Relaxed surfaces of Mg9Al2Pt4Rh6 (I4/mmm)

Miller indices refer to the conventional cell with roughly a = 3.1 Å, c = 66.5 Å. A slab's termination, or an adsorbate's site, needn't be the most stable one. Unless it was free, the lattice is the bulk crystal's, which may come from another functional.

A (001) slab (2 Al, 9 Mg, 4 Pt and 6 Rh atoms), relaxed in RPBE:
21
Lattice="3.1276 0 0 0 3.1276 0 0 0 45.8675" pbc="T T F"
Mg 0 0 7.207
Rh 1.564 1.564 8.655
Mg 0 0 10.261
Pt 1.564 1.564 11.925
Mg 0 0 13.562
Rh 1.564 1.564 15.191
Al 0 0 16.613
Rh 1.564 1.564 18.052
Mg 0 0 19.659
Pt 1.564 1.564 21.297
Mg 0 0 22.934
Pt 1.564 1.564 24.571
Mg 0 0 26.209
Rh 1.564 1.564 27.816
Al 0 0 29.254
Rh 1.564 1.564 30.677
Mg 0 0 32.305
Pt 1.564 1.564 33.942
Mg 0 0 35.606
Rh 1.564 1.564 37.213
Mg 0 0 38.66

A (001) slab with H added as an adsorbate (8 Al, 1 H, 36 Mg, 16 Pt and 24 Rh atoms), relaxed in RPBE with the first 72 atoms held:
85
Lattice="6.2551 0 0 0 6.2551 0 0 0 45.8675" pbc="T T F"
Mg 0 0 5.957
Mg 3.128 0 5.957
Mg 0 3.128 5.957
Mg 3.128 3.128 5.957
Rh 1.564 1.564 7.405
Rh 4.691 1.564 7.405
Rh 1.564 4.691 7.405
Rh 4.691 4.691 7.405
Mg 0 0 9.011
Mg 3.128 0 9.011
Mg 0 3.128 9.011
Mg 3.128 3.128 9.011
Pt 1.564 1.564 10.675
Pt 4.691 1.564 10.675
Pt 1.564 4.691 10.675
Pt 4.691 4.691 10.675
Mg 0 0 12.312
Mg 3.128 0 12.312
Mg 0 3.128 12.312
Mg 3.128 3.128 12.312
Rh 1.564 1.564 13.941
Rh 4.691 1.564 13.941
Rh 1.564 4.691 13.941
Rh 4.691 4.691 13.941
Al 0 0 15.363
Al 3.128 0 15.363
Al 0 3.128 15.363
Al 3.128 3.128 15.363
Rh 1.564 1.564 16.802
Rh 4.691 1.564 16.802
Rh 1.564 4.691 16.802
Rh 4.691 4.691 16.802
Mg 0 0 18.409
Mg 3.128 0 18.409
Mg 0 3.128 18.409
Mg 3.128 3.128 18.409
Pt 1.564 1.564 20.047
Pt 4.691 1.564 20.047
Pt 1.564 4.691 20.047
Pt 4.691 4.691 20.047
Mg 0 0 21.684
Mg 3.128 0 21.684
Mg 0 3.128 21.684
Mg 3.128 3.128 21.684
Pt 1.564 1.564 23.321
Pt 4.691 1.564 23.321
Pt 1.564 4.691 23.321
Pt 4.691 4.691 23.321
Mg 0 0 24.959
Mg 3.128 0 24.959
Mg 0 3.128 24.959
Mg 3.128 3.128 24.959
Rh 1.564 1.564 26.566
Rh 4.691 1.564 26.566
Rh 1.564 4.691 26.566
Rh 4.691 4.691 26.566
Al 0 0 28.004
Al 3.128 0 28.004
Al 0 3.128 28.004
Al 3.128 3.128 28.004
Rh 1.564 1.564 29.427
Rh 4.691 1.564 29.427
Rh 1.564 4.691 29.427
Rh 4.691 4.691 29.427
Mg 0 0 31.055
Mg 3.128 0 31.055
Mg 0 3.128 31.055
Mg 3.128 3.128 31.055
Pt 1.564 1.564 32.692
Pt 4.691 1.564 32.692
Pt 1.564 4.691 32.692
Pt 4.691 4.691 32.692
Mg 0.001 0.001 34.346
Mg 3.127 0.001 34.346
Mg 0.001 3.127 34.346
Mg 3.127 3.127 34.346
Rh 4.692 1.564 35.94
Rh 1.564 4.691 35.94
Rh 4.692 4.691 35.913
Rh 1.564 1.564 36.024
Mg 3.166 3.166 37.376
Mg 6.218 3.165 37.376
Mg 3.166 6.217 37.376
Mg 6.218 6.217 37.376
H 1.566 1.564 37.696

A (001) slab with CO added as an adsorbate (8 Al, 1 C, 36 Mg, 1 O, 16 Pt and 24 Rh atoms), relaxed in RPBE with the first 72 atoms held:
86
Lattice="6.2551 0 0 0 6.2551 0 0 0 45.8675" pbc="T T F"
Mg 0 0 5.957
Mg 3.128 0 5.957
Mg 0 3.128 5.957
Mg 3.128 3.128 5.957
Rh 1.564 1.564 7.405
Rh 4.691 1.564 7.405
Rh 1.564 4.691 7.405
Rh 4.691 4.691 7.405
Mg 0 0 9.011
Mg 3.128 0 9.011
Mg 0 3.128 9.011
Mg 3.128 3.128 9.011
Pt 1.564 1.564 10.675
Pt 4.691 1.564 10.675
Pt 1.564 4.691 10.675
Pt 4.691 4.691 10.675
Mg 0 0 12.312
Mg 3.128 0 12.312
Mg 0 3.128 12.312
Mg 3.128 3.128 12.312
Rh 1.564 1.564 13.941
Rh 4.691 1.564 13.941
Rh 1.564 4.691 13.941
Rh 4.691 4.691 13.941
Al 0 0 15.363
Al 3.128 0 15.363
Al 0 3.128 15.363
Al 3.128 3.128 15.363
Rh 1.564 1.564 16.802
Rh 4.691 1.564 16.802
Rh 1.564 4.691 16.802
Rh 4.691 4.691 16.802
Mg 0 0 18.409
Mg 3.128 0 18.409
Mg 0 3.128 18.409
Mg 3.128 3.128 18.409
Pt 1.564 1.564 20.047
Pt 4.691 1.564 20.047
Pt 1.564 4.691 20.047
Pt 4.691 4.691 20.047
Mg 0 0 21.684
Mg 3.128 0 21.684
Mg 0 3.128 21.684
Mg 3.128 3.128 21.684
Pt 1.564 1.564 23.321
Pt 4.691 1.564 23.321
Pt 1.564 4.691 23.321
Pt 4.691 4.691 23.321
Mg 0 0 24.959
Mg 3.128 0 24.959
Mg 0 3.128 24.959
Mg 3.128 3.128 24.959
Rh 1.564 1.564 26.566
Rh 4.691 1.564 26.566
Rh 1.564 4.691 26.566
Rh 4.691 4.691 26.566
Al 0 0 28.004
Al 3.128 0 28.004
Al 0 3.128 28.004
Al 3.128 3.128 28.004
Rh 1.564 1.564 29.427
Rh 4.691 1.564 29.427
Rh 1.564 4.691 29.427
Rh 4.691 4.691 29.427
Mg 0 0 31.055
Mg 3.128 0 31.055
Mg 0 3.128 31.055
Mg 3.128 3.128 31.055
Pt 1.564 1.564 32.692
Pt 4.691 1.564 32.692
Pt 1.564 4.691 32.692
Pt 4.691 4.691 32.692
Mg 0.017 0.017 34.345
Mg 3.11 0.017 34.345
Mg 0.017 3.11 34.345
Mg 3.11 3.11 34.345
Rh 4.691 1.564 35.935
Rh 1.564 4.691 35.935
Rh 4.691 4.691 35.856
Rh 1.564 1.564 36.371
Mg 3.238 3.238 37.409
Mg 6.145 3.238 37.409
Mg 3.238 6.145 37.409
Mg 6.145 6.145 37.409
C 1.564 1.564 38.248
O 1.564 1.564 39.458

A (001) slab with CO added as an adsorbate (8 Al, 1 C, 36 Mg, 1 O, 16 Pt and 24 Rh atoms), relaxed in RPBE with the first 72 atoms held:
86
Lattice="6.2551 0 0 0 6.2551 0 0 0 45.8675" pbc="T T F"
Mg 0 0 5.957
Mg 3.128 0 5.957
Mg 0 3.128 5.957
Mg 3.128 3.128 5.957
Rh 1.564 1.564 7.405
Rh 4.691 1.564 7.405
Rh 1.564 4.691 7.405
Rh 4.691 4.691 7.405
Mg 0 0 9.011
Mg 3.128 0 9.011
Mg 0 3.128 9.011
Mg 3.128 3.128 9.011
Pt 1.564 1.564 10.675
Pt 4.691 1.564 10.675
Pt 1.564 4.691 10.675
Pt 4.691 4.691 10.675
Mg 0 0 12.312
Mg 3.128 0 12.312
Mg 0 3.128 12.312
Mg 3.128 3.128 12.312
Rh 1.564 1.564 13.941
Rh 4.691 1.564 13.941
Rh 1.564 4.691 13.941
Rh 4.691 4.691 13.941
Al 0 0 15.363
Al 3.128 0 15.363
Al 0 3.128 15.363
Al 3.128 3.128 15.363
Rh 1.564 1.564 16.802
Rh 4.691 1.564 16.802
Rh 1.564 4.691 16.802
Rh 4.691 4.691 16.802
Mg 0 0 18.409
Mg 3.128 0 18.409
Mg 0 3.128 18.409
Mg 3.128 3.128 18.409
Pt 1.564 1.564 20.047
Pt 4.691 1.564 20.047
Pt 1.564 4.691 20.047
Pt 4.691 4.691 20.047
Mg 0 0 21.684
Mg 3.128 0 21.684
Mg 0 3.128 21.684
Mg 3.128 3.128 21.684
Pt 1.564 1.564 23.321
Pt 4.691 1.564 23.321
Pt 1.564 4.691 23.321
Pt 4.691 4.691 23.321
Mg 0 0 24.959
Mg 3.128 0 24.959
Mg 0 3.128 24.959
Mg 3.128 3.128 24.959
Rh 1.564 1.564 26.566
Rh 4.691 1.564 26.566
Rh 1.564 4.691 26.566
Rh 4.691 4.691 26.566
Al 0 0 28.004
Al 3.128 0 28.004
Al 0 3.128 28.004
Al 3.128 3.128 28.004
Rh 1.564 1.564 29.427
Rh 4.691 1.564 29.427
Rh 1.564 4.691 29.427
Rh 4.691 4.691 29.427
Mg 0 0 31.055
Mg 3.128 0 31.055
Mg 0 3.128 31.055
Mg 3.128 3.128 31.055
Pt 1.564 1.564 32.692
Pt 4.691 1.564 32.692
Pt 1.564 4.691 32.692
Pt 4.691 4.691 32.692
Mg 0 0 34.372
Mg 3.128 0 34.376
Mg 0 3.127 34.378
Mg 3.128 3.127 34.372
Rh 1.555 1.572 35.963
Rh 4.7 1.572 35.963
Rh 1.555 4.683 35.963
Rh 4.7 4.683 35.963
Mg 0 0 37.41
Mg 3.128 0 37.396
Mg 3.128 3.127 37.41
Mg 0 3.128 37.501
C 0 3.125 39.821
O 0 3.126 40.974

A (001) slab with CO added as an adsorbate (8 Al, 1 C, 36 Mg, 1 O, 16 Pt and 24 Rh atoms), relaxed in RPBE with the first 72 atoms held:
86
Lattice="6.2551 0 0 0 6.2551 0 0 0 45.8675" pbc="T T F"
Mg 0 0 5.957
Mg 3.128 0 5.957
Mg 0 3.128 5.957
Mg 3.128 3.128 5.957
Rh 1.564 1.564 7.405
Rh 4.691 1.564 7.405
Rh 1.564 4.691 7.405
Rh 4.691 4.691 7.405
Mg 0 0 9.011
Mg 3.128 0 9.011
Mg 0 3.128 9.011
Mg 3.128 3.128 9.011
Pt 1.564 1.564 10.675
Pt 4.691 1.564 10.675
Pt 1.564 4.691 10.675
Pt 4.691 4.691 10.675
Mg 0 0 12.312
Mg 3.128 0 12.312
Mg 0 3.128 12.312
Mg 3.128 3.128 12.312
Rh 1.564 1.564 13.941
Rh 4.691 1.564 13.941
Rh 1.564 4.691 13.941
Rh 4.691 4.691 13.941
Al 0 0 15.363
Al 3.128 0 15.363
Al 0 3.128 15.363
Al 3.128 3.128 15.363
Rh 1.564 1.564 16.802
Rh 4.691 1.564 16.802
Rh 1.564 4.691 16.802
Rh 4.691 4.691 16.802
Mg 0 0 18.409
Mg 3.128 0 18.409
Mg 0 3.128 18.409
Mg 3.128 3.128 18.409
Pt 1.564 1.564 20.047
Pt 4.691 1.564 20.047
Pt 1.564 4.691 20.047
Pt 4.691 4.691 20.047
Mg 0 0 21.684
Mg 3.128 0 21.684
Mg 0 3.128 21.684
Mg 3.128 3.128 21.684
Pt 1.564 1.564 23.321
Pt 4.691 1.564 23.321
Pt 1.564 4.691 23.321
Pt 4.691 4.691 23.321
Mg 0 0 24.959
Mg 3.128 0 24.959
Mg 0 3.128 24.959
Mg 3.128 3.128 24.959
Rh 1.564 1.564 26.566
Rh 4.691 1.564 26.566
Rh 1.564 4.691 26.566
Rh 4.691 4.691 26.566
Al 0 0 28.004
Al 3.128 0 28.004
Al 0 3.128 28.004
Al 3.128 3.128 28.004
Rh 1.564 1.564 29.427
Rh 4.691 1.564 29.427
Rh 1.564 4.691 29.427
Rh 4.691 4.691 29.427
Mg 0 0 31.055
Mg 3.128 0 31.055
Mg 0 3.128 31.055
Mg 3.128 3.128 31.055
Pt 1.564 1.564 32.692
Pt 4.691 1.564 32.692
Pt 1.564 4.691 32.692
Pt 4.691 4.691 32.692
Mg 3.135 0.006 34.377
Mg 6.247 0.005 34.376
Mg 3.132 3.126 34.375
Mg 6.251 3.126 34.375
Rh 1.563 4.683 35.929
Rh 4.692 1.589 35.987
Rh 4.691 4.688 35.978
Rh 1.561 1.601 36.135
Mg 3.163 3.222 37.514
Mg 6.22 3.222 37.519
Mg 3.164 6.194 37.461
Mg 6.217 6.192 37.459
C 1.568 1.505 38.087
O 1.552 2.444 38.965

A (001) slab (8 Al, 36 Mg, 16 Pt and 24 Rh atoms), relaxed in RPBE with the first 72 atoms held:
84
Lattice="6.2551 0 0 0 6.2551 0 0 0 45.8675" pbc="T T F"
Mg 0 0 5.957
Mg 3.128 0 5.957
Mg 0 3.128 5.957
Mg 3.128 3.128 5.957
Rh 1.564 1.564 7.405
Rh 4.691 1.564 7.405
Rh 1.564 4.691 7.405
Rh 4.691 4.691 7.405
Mg 0 0 9.011
Mg 3.128 0 9.011
Mg 0 3.128 9.011
Mg 3.128 3.128 9.011
Pt 1.564 1.564 10.675
Pt 4.691 1.564 10.675
Pt 1.564 4.691 10.675
Pt 4.691 4.691 10.675
Mg 0 0 12.312
Mg 3.128 0 12.312
Mg 0 3.128 12.312
Mg 3.128 3.128 12.312
Rh 1.564 1.564 13.941
Rh 4.691 1.564 13.941
Rh 1.564 4.691 13.941
Rh 4.691 4.691 13.941
Al 0 0 15.363
Al 3.128 0 15.363
Al 0 3.128 15.363
Al 3.128 3.128 15.363
Rh 1.564 1.564 16.802
Rh 4.691 1.564 16.802
Rh 1.564 4.691 16.802
Rh 4.691 4.691 16.802
Mg 0 0 18.409
Mg 3.128 0 18.409
Mg 0 3.128 18.409
Mg 3.128 3.128 18.409
Pt 1.564 1.564 20.047
Pt 4.691 1.564 20.047
Pt 1.564 4.691 20.047
Pt 4.691 4.691 20.047
Mg 0 0 21.684
Mg 3.128 0 21.684
Mg 0 3.128 21.684
Mg 3.128 3.128 21.684
Pt 1.564 1.564 23.321
Pt 4.691 1.564 23.321
Pt 1.564 4.691 23.321
Pt 4.691 4.691 23.321
Mg 0 0 24.959
Mg 3.128 0 24.959
Mg 0 3.128 24.959
Mg 3.128 3.128 24.959
Rh 1.564 1.564 26.566
Rh 4.691 1.564 26.566
Rh 1.564 4.691 26.566
Rh 4.691 4.691 26.566
Al 0 0 28.004
Al 3.128 0 28.004
Al 0 3.128 28.004
Al 3.128 3.128 28.004
Rh 1.564 1.564 29.427
Rh 4.691 1.564 29.427
Rh 1.564 4.691 29.427
Rh 4.691 4.691 29.427
Mg 0 0 31.055
Mg 3.128 0 31.055
Mg 0 3.128 31.055
Mg 3.128 3.128 31.055
Pt 1.564 1.564 32.692
Pt 4.691 1.564 32.692
Pt 1.564 4.691 32.692
Pt 4.691 4.691 32.692
Mg 0 0 34.37
Mg 3.127 0 34.37
Mg 0 3.127 34.37
Mg 3.127 3.127 34.37
Rh 1.564 1.564 35.965
Rh 4.691 1.564 35.965
Rh 1.564 4.691 35.965
Rh 4.691 4.691 35.965
Mg 0 0 37.406
Mg 3.128 0 37.406
Mg 0 3.128 37.406
Mg 3.128 3.128 37.406
